Relaxed crystal structures

ZrCo2Be2 (I4/mmm), relaxed in r2SCAN:
{"group": "I4/mmm", "cell": {"a": 3.464, "c": 9.945}, "sites": [["Zr", "2a", 0, 0, 0], ["Co", "4d", 0, 0.5, 0.25], ["Be", "4e", 0, 0, 0.3915]]}

ZrCo2Be2 (C2/m), relaxed in r2SCAN:
{"group": "C2/m", "cell": {"a": 8.37, "b": 3.865, "c": 4.043, "beta": 113.9}, "sites": [["Zr", "2a", 0, 0, 0], ["Co", "4i", 0.3622, 0, 0.2668], ["Be", "4i", 0.2556, 0, 0.673]]}

BaCo2Si2 (I4/mmm), relaxed in PBEsol:
{"group": "I4/mmm", "cell": {"a": 3.876, "c": 11.937}, "sites": [["Ba", "2a", 0, 0, 0], ["Co", "4d", 0, 0.5, 0.25], ["Si", "4e", 0, 0, 0.3416]]}

CaCo2B2 (P6222), relaxed in r2SCAN:
{"group": "P6_222", "cell": {"a": 5.231, "c": 7.524}, "sites": [["Ca", "3c", 0.5, 0, 0], ["Co", "3b", 0, 0, 0.5], ["Co", "3d", 0.5, 0, 0.5], ["B", "6i", 0.1699, 0.3398, 0]]}

CaCo2B2 (Pnma), relaxed in r2SCAN:
{"group": "Pnma", "cell": {"a": 6.842, "b": 3.395, "c": 10.65}, "sites": [["Ca", "4c", 0.2287, 0.25, 0.816], ["Co", "4c", 0.1489, 0.25, 0.1015], ["Co", "4c", 0.3794, 0.75, 0.0314], ["B", "4c", 0.4357, 0.25, 0.1092], ["B", "4c", 0.0796, 0.75, 0.0142]]}
